Relaxed structures: Pnma CaTiO3(010) on R-3m RbLaO2(10-14)

2 cells of CaTiO3(010) on 2 of RbLaO2(10-14), with [10-1] along [1-210]; the film is strained by +2.0% and −2.7% in the plane and +0.4% along its normal. The learned potential PET-MAD placed the film on the substrate, for up to three pairs of terminations. DFT then relaxed up to 6 Å on each side of the interface, with the rest of the substrate held and the rest of the film rigid, and the same atoms of each slab alone.

The interface (20 Ca, 14 La, 88 O, 14 Rb and 20 Ti atoms), relaxed in r2SCAN+rVV10:
156
Lattice="7.4447 0 0 0 7.7844 0 0 0 50.4" pbc="T T F"
Rb 0.004 4.903 7.442
Rb 3.726 4.903 7.442
O 1.86 7.276 7.644
O 5.582 7.276 7.644
La 3.721 0.943 7.76
La 7.443 0.943 7.76
O 1.861 2.611 7.942
O 5.583 2.611 7.942
O 0.003 1.218 10.084
O 3.725 1.218 10.084
La 1.858 2.841 10.31
La 5.581 2.841 10.31
Rb 1.865 6.656 10.378
Rb 5.587 6.656 10.378
O 0 4.396 10.589
O 3.722 4.396 10.589
O 1.861 2.97 12.801
O 5.583 2.97 12.801
Rb 0 0.664 13.039
Rb 3.722 0.664 13.039
La 0 4.557 13.039
La 3.722 4.557 13.039
O 1.861 6.144 13.277
O 5.583 6.144 13.277
O 0 4.75 15.489
O 3.722 4.75 15.489
Rb 1.861 2.445 15.727
Rb 5.583 2.445 15.727
La 1.861 6.337 15.727
La 5.583 6.337 15.727
O 0 0.139 15.965
O 3.722 0.139 15.965
O 1.861 6.53 18.177
O 5.583 6.53 18.177
La 0 0.332 18.415
La 3.722 0.332 18.415
Rb 0 4.224 18.415
Rb 3.722 4.224 18.415
O 1.861 1.919 18.653
O 5.583 1.919 18.653
O 3.735 0.521 20.818
O 7.439 0.526 20.819
La 1.865 2.079 21.116
La 5.58 2.084 21.112
Rb 1.853 5.933 21.089
Rb 5.592 5.934 21.102
O 0.005 3.615 21.439
O 3.724 3.657 21.412
O 1.949 2.126 23.608
Rb 7.435 7.641 23.574
Rb 3.687 7.682 23.593
O 5.516 2.187 23.663
La 0.002 3.757 23.921
La 3.712 3.78 23.895
O 5.68 5.431 23.864
O 1.787 5.54 23.864
O 0.02 1.612 25.481
O 5.361 7.67 25.636
O 3.744 5.363 25.692
Ti 5.592 5.852 25.739
Ti 5.647 1.845 25.809
Ti 1.846 1.883 25.834
O 1.615 3.749 25.771
Ti 1.904 5.812 25.751
O 3.733 2.107 25.923
O 5.867 3.727 26.024
O 2.099 7.671 25.954
O 0.016 5.904 26.07
Ca 3.843 0.036 27.692
O 5.814 1.498 27.677
O 1.517 1.932 27.689
Ca 3.889 3.946 27.685
Ca 0.145 3.996 27.712
O 2.105 5.476 27.731
O 5.277 5.92 27.729
Ca 0.131 7.733 27.689
O 3.728 2.141 29.243
O 5.916 3.742 29.342
O 0.011 6.037 29.3
O 2.21 7.655 29.375
Ti 1.849 1.867 29.63
Ti 5.588 1.905 29.599
Ti 1.89 5.789 29.592
Ti 5.571 5.795 29.611
O 0.005 1.462 29.911
O 1.554 3.736 29.854
O 3.736 5.35 29.936
O 5.268 7.651 29.878
O 2.238 1.635 31.516
O 5.351 2.164 31.513
Ca 3.561 3.673 31.53
Ca 7.322 3.651 31.529
O 5.96 5.527 31.516
O 1.629 6.057 31.513
Ca 3.6 7.543 31.529
Ca 7.284 7.566 31.53
O 0.008 1.499 33.097
O 3.73 5.392 33.097
O 1.573 3.759 33.154
O 5.295 7.651 33.154
Ti 1.856 1.871 33.434
Ti 5.604 1.867 33.446
Ti 1.882 5.759 33.446
Ti 5.578 5.763 33.434
O 5.892 3.754 33.702
O 2.169 7.646 33.702
O 3.728 2.127 33.767
O 0.006 6.019 33.767
Ca 3.861 0.078 35.343
O 5.833 1.463 35.337
O 1.489 2.012 35.34
Ca 0.138 3.97 35.343
O 2.111 5.355 35.337
O 5.211 5.904 35.34
Ca 0.181 0 35.354
Ca 3.903 3.892 35.354
O 3.727 2.101 36.909
O 0.005 5.994 36.909
O 5.898 3.732 36.973
O 2.176 7.624 36.973
Ti 5.605 1.894 37.247
Ti 1.883 5.786 37.247
Ti 1.85 1.896 37.269
Ti 5.572 5.788 37.269
O 1.565 3.738 37.531
O 5.288 7.63 37.531
O 0.009 1.466 37.573
O 3.731 5.358 37.573
O 2.218 1.631 39.147
O 5.36 2.14 39.149
Ca 3.573 3.663 39.136
Ca 7.32 3.68 39.128
O 5.94 5.523 39.147
O 1.638 6.032 39.149
Ca 3.597 7.572 39.128
Ca 7.295 7.556 39.136
O 7.442 1.419 40.794
O 1.514 3.741 40.833
O 3.72 5.312 40.794
O 5.237 7.633 40.833
Ti 1.868 1.89 41.108
Ti 5.613 1.903 41.123
Ti 1.89 5.795 41.123
Ti 5.59 5.782 41.108
O 5.931 3.752 41.328
O 2.209 7.645 41.328
O 3.725 2.171 41.35
O 0.003 6.063 41.35
Ca 3.958 -0.001 42.79
Ca 0.092 0.121 42.751
Ca 0.236 3.892 42.79
Ca 3.814 4.013 42.751
O 5.74 1.497 42.974
O 1.541 1.968 42.97
O 2.017 5.39 42.974
O 5.264 5.861 42.97

The strained slab of Pnma CaTiO3(010) alone (20 Ca, 60 O and 20 Ti atoms), relaxed in r2SCAN+rVV10:
100
Lattice="7.4447 0 0 0 7.7844 0 0 0 30.72" pbc="T T F"
O 0.032 1.553 6.563
O 3.755 5.445 6.56
O 1.712 3.725 6.88
O 5.433 7.613 6.877
Ti 5.719 1.856 7.078
Ti 1.825 1.95 7.065
Ti 1.998 5.752 7.08
Ti 5.547 5.839 7.056
O 3.745 1.906 7.198
O 0.023 5.799 7.192
O 5.766 3.691 7.27
O 2.046 7.587 7.274
Ca 3.869 3.788 8.688
Ca 0.148 7.673 8.685
Ca 3.832 0.074 8.798
Ca 0.096 3.968 8.792
O 5.92 1.514 8.879
O 1.464 2.001 8.878
O 2.199 5.417 8.882
O 5.192 5.881 8.874
O 3.738 2.13 10.398
O 0.017 6.019 10.395
O 5.899 3.766 10.523
O 2.173 7.685 10.526
Ti 1.86 1.735 10.785
Ti 5.597 1.885 10.785
Ti 1.855 5.651 10.808
Ti 5.569 5.753 10.794
O 5.318 7.658 11.05
O 1.589 3.799 11.059
O 0.017 1.547 11.165
O 3.74 5.437 11.162
O 2.243 1.629 12.678
O 5.356 2.159 12.675
Ca 7.327 3.645 12.691
Ca 3.566 3.668 12.692
O 5.965 5.521 12.678
O 1.634 6.051 12.675
Ca 3.605 7.537 12.691
Ca 7.289 7.56 12.692
O 0.013 1.494 14.259
O 1.578 3.753 14.316
O 3.736 5.386 14.259
O 5.3 7.645 14.316
Ti 1.861 1.865 14.596
Ti 5.609 1.861 14.608
Ti 1.887 5.753 14.608
Ti 5.583 5.758 14.596
O 3.733 2.121 14.929
O 5.897 3.748 14.864
O 0.011 6.013 14.929
O 2.174 7.641 14.864
Ca 3.866 0.072 16.505
O 5.838 1.457 16.499
O 1.494 2.007 16.502
Ca 3.908 3.886 16.517
Ca 0.143 3.964 16.505
O 2.116 5.35 16.499
O 5.216 5.899 16.502
Ca 0.186 7.779 16.517
O 3.732 2.096 18.071
O 5.903 3.727 18.136
O 0.01 5.988 18.071
O 2.181 7.619 18.136
Ti 1.855 1.891 18.431
Ti 5.61 1.889 18.409
Ti 1.887 5.781 18.409
Ti 5.577 5.783 18.431
O 0.014 1.461 18.735
O 1.57 3.732 18.693
O 3.736 5.353 18.735
O 5.293 7.625 18.693
O 2.223 1.626 20.31
O 5.365 2.135 20.311
Ca 3.578 3.658 20.298
Ca 7.325 3.675 20.29
O 5.945 5.518 20.31
O 1.643 6.027 20.311
Ca 3.602 7.567 20.29
Ca 7.3 7.55 20.298
O 0.002 1.414 21.956
O 1.519 3.735 21.995
O 3.725 5.306 21.956
O 5.242 7.627 21.995
Ti 1.873 1.885 22.271
Ti 5.618 1.898 22.285
Ti 1.895 5.79 22.285
Ti 5.595 5.777 22.271
O 3.73 2.165 22.513
O 5.936 3.747 22.49
O 0.008 6.058 22.513
O 2.214 7.639 22.49
Ca 0.097 0.115 23.913
Ca 3.819 4.008 23.913
Ca 0.241 3.886 23.952
Ca 3.963 7.778 23.952
O 5.745 1.492 24.137
O 1.546 1.963 24.133
O 2.022 5.384 24.137
O 5.269 5.855 24.133

The interface (20 Ca, 14 La, 88 O, 14 Rb and 20 Ti atoms), relaxed in r2SCAN+rVV10:
156
Lattice="7.4447 0 0 0 7.7844 0 0 0 50.4" pbc="T T F"
Rb 0.004 4.903 7.074
Rb 3.726 4.903 7.074
O 1.86 7.276 7.276
O 5.582 7.276 7.276
La 3.721 0.943 7.391
La 7.443 0.943 7.391
O 1.861 2.611 7.574
O 5.583 2.611 7.574
O 0.003 1.218 9.716
O 3.725 1.218 9.716
La 1.858 2.841 9.942
La 5.581 2.841 9.942
Rb 1.865 6.656 10.01
Rb 5.587 6.656 10.01
O 0 4.396 10.221
O 3.722 4.396 10.221
O 1.861 2.97 12.433
O 5.583 2.97 12.433
Rb 0 0.664 12.671
Rb 3.722 0.664 12.671
La 0 4.557 12.671
La 3.722 4.557 12.671
O 1.861 6.144 12.909
O 5.583 6.144 12.909
O 0 4.75 15.121
O 3.722 4.75 15.121
Rb 1.861 2.445 15.359
Rb 5.583 2.445 15.359
La 1.861 6.337 15.359
La 5.583 6.337 15.359
O 0 0.139 15.597
O 3.722 0.139 15.597
O 1.861 6.53 17.808
O 5.583 6.53 17.808
La 0 0.332 18.046
La 3.722 0.332 18.046
Rb 0 4.224 18.046
Rb 3.722 4.224 18.046
O 1.861 1.919 18.284
O 5.583 1.919 18.284
O 0.006 0.521 20.463
O 3.712 0.525 20.469
La 1.859 2.099 20.737
La 5.587 2.088 20.744
Rb 1.881 5.98 20.716
Rb 5.587 5.98 20.707
O 7.442 3.671 20.936
O 3.72 3.65 20.951
O 5.622 2.241 23.284
O 1.82 2.293 23.327
Rb 0.075 7.74 23.253
Rb 3.766 7.723 23.266
La 3.731 3.898 23.417
La 7.434 3.947 23.397
O 5.544 5.469 23.599
O 1.893 5.408 23.661
O 3.812 3.405 25.745
O 3.264 0.07 25.819
O 7.108 3.812 25.754
O 0.047 7.34 25.82
Ca 1.93 1.973 25.88
Ca 5.599 1.983 25.91
Ca 5.706 5.783 25.917
Ca 1.863 5.917 25.942
O 5.476 0.203 27.422
O 1.778 4.068 27.378
O 3.958 5.669 27.413
O 0.26 1.774 27.475
Ti 3.638 3.823 27.683
Ti 7.362 3.777 27.719
Ti 3.609 7.729 27.654
Ti 7.369 7.707 27.658
O 5.496 3.354 27.938
O 7.03 5.634 27.935
O 3.288 1.795 27.961
O 1.756 7.263 28.023
O 7.09 0.148 29.627
Ca 1.634 1.634 29.63
Ca 5.314 1.679 29.615
O 0.284 3.538 29.608
O 3.412 4.084 29.596
Ca 1.611 5.596 29.632
Ca 5.363 5.622 29.625
O 3.972 7.446 29.626
O 3.334 1.786 31.233
O 5.492 3.418 31.176
O 7.056 5.678 31.233
O 1.769 7.311 31.176
Ti 3.643 3.786 31.526
Ti 7.339 3.79 31.513
Ti 3.617 7.682 31.513
Ti 7.366 7.678 31.526
O 5.489 0.153 31.846
O 0.208 1.781 31.781
O 1.767 4.046 31.846
O 3.93 5.673 31.781
O 3.25 0.039 33.419
Ca 5.664 1.919 33.434
Ca 1.899 1.997 33.422
O 3.872 3.382 33.416
O 6.972 3.931 33.419
Ca 1.942 5.811 33.434
Ca 5.622 5.889 33.422
O 0.15 7.274 33.416
O 5.489 0.128 34.988
O 1.766 4.02 34.988
O 0.215 1.759 35.053
O 3.937 5.651 35.053
Ti 3.644 3.813 35.326
Ti 7.333 3.815 35.348
Ti 3.611 7.707 35.348
Ti 7.366 7.705 35.326
O 3.326 1.765 35.61
O 7.049 5.657 35.61
O 5.492 3.385 35.652
O 1.77 7.277 35.652
O 7.112 0.191 37.242
O 0.277 3.554 37.245
O 3.39 4.083 37.242
O 3.999 7.446 37.245
Ca 1.639 1.678 37.258
Ca 5.322 1.7 37.259
Ca 1.6 5.593 37.259
Ca 5.361 5.57 37.258
O 5.493 3.437 38.783
O 1.771 7.329 38.783
O 3.353 1.776 38.868
O 7.075 5.669 38.868
Ti 3.632 3.814 39.137
Ti 7.319 3.794 39.122
Ti 3.597 7.686 39.122
Ti 7.355 7.707 39.137
O 0.209 1.774 39.4
O 3.932 5.666 39.4
O 5.492 0.131 39.52
O 1.77 4.024 39.52
O 3.225 0.025 41.04
O 3.93 3.414 41.037
O 6.948 3.917 41.04
O 0.208 7.307 41.037
Ca 1.854 2.023 41.126
Ca 5.577 5.915 41.126
Ca 5.638 1.831 41.211
Ca 1.915 5.723 41.211
O 0.088 1.718 42.647
O 3.811 5.61 42.647
O 1.768 3.853 42.731
O 5.491 7.745 42.731
Ti 3.753 3.782 42.839
Ti 0.03 7.674 42.839
Ti 7.301 3.885 42.859
Ti 3.579 7.777 42.859
O 3.427 1.754 43.063
O 7.149 5.646 43.063
O 5.505 3.451 43.34
O 1.783 7.343 43.34

The strained slab of Pnma CaTiO3(010) alone (20 Ca, 60 O and 20 Ti atoms), relaxed in r2SCAN+rVV10:
100
Lattice="7.4447 0 0 0 7.7844 0 0 0 30.72" pbc="T T F"
O 3.784 3.408 6.583
O 7.022 3.889 6.588
O 0.062 7.3 6.583
O 3.3 7.782 6.588
Ca 2.005 1.914 6.77
Ca 5.583 2.042 6.81
Ca 5.727 5.806 6.77
Ca 1.86 5.934 6.81
O 5.49 0.211 8.205
O 0.267 1.779 8.235
O 1.768 4.103 8.205
O 3.989 5.671 8.235
Ti 3.651 3.817 8.444
Ti 7.374 7.709 8.444
Ti 7.356 3.802 8.457
Ti 3.634 7.694 8.457
O 3.271 1.766 8.733
O 6.994 5.658 8.733
O 5.484 3.332 8.773
O 1.762 7.224 8.773
O 7.118 0.168 10.402
Ca 1.63 1.68 10.436
Ca 5.323 1.68 10.434
O 0.262 3.547 10.408
O 3.396 4.06 10.402
Ca 1.601 5.572 10.434
Ca 5.352 5.572 10.436
O 3.984 7.439 10.408
O 3.334 1.784 12.025
O 5.492 3.417 11.968
O 7.056 5.676 12.025
O 1.769 7.309 11.968
Ti 3.643 3.784 12.318
Ti 7.339 3.788 12.305
Ti 3.617 7.681 12.305
Ti 7.366 7.676 12.318
O 5.489 0.152 12.638
O 0.208 1.779 12.573
O 1.767 4.044 12.638
O 3.93 5.671 12.573
O 3.25 0.037 14.211
Ca 5.664 1.917 14.226
Ca 1.899 1.995 14.214
O 3.872 3.38 14.208
O 6.972 3.93 14.211
Ca 1.942 5.809 14.226
Ca 5.622 5.887 14.214
O 0.15 7.272 14.208
O 5.489 0.127 15.78
O 0.215 1.757 15.845
O 1.766 4.019 15.78
O 3.937 5.649 15.845
Ti 3.644 3.811 16.118
Ti 7.333 3.813 16.14
Ti 3.611 7.706 16.14
Ti 7.366 7.704 16.118
O 3.326 1.763 16.402
O 5.492 3.384 16.444
O 7.049 5.655 16.402
O 1.77 7.276 16.444
O 7.112 0.19 18.034
Ca 1.639 1.676 18.049
O 0.277 3.552 18.037
O 3.39 4.082 18.034
Ca 5.361 5.568 18.049
O 3.999 7.444 18.037
Ca 5.322 1.698 18.051
Ca 1.6 5.591 18.051
O 5.493 3.435 19.575
O 1.771 7.327 19.575
O 3.353 1.775 19.66
O 7.075 5.667 19.66
Ti 3.632 3.813 19.929
Ti 7.319 3.792 19.914
Ti 3.597 7.684 19.914
Ti 7.355 7.705 19.929
O 0.209 1.772 20.192
O 3.932 5.664 20.192
O 5.492 0.13 20.312
O 1.77 4.022 20.312
O 3.225 0.023 21.832
O 3.93 3.413 21.829
O 6.948 3.916 21.832
O 0.208 7.305 21.829
Ca 1.854 2.021 21.918
Ca 5.577 5.913 21.918
Ca 5.638 1.829 22.003
Ca 1.915 5.721 22.003
O 0.088 1.716 23.439
O 3.811 5.608 23.439
O 1.768 3.851 23.523
O 5.491 7.743 23.523
Ti 3.753 3.78 23.631
Ti 0.03 7.672 23.631
Ti 7.301 3.883 23.651
Ti 3.579 7.776 23.651
O 3.427 1.752 23.855
O 7.149 5.644 23.855
O 5.505 3.449 24.132
O 1.783 7.341 24.132
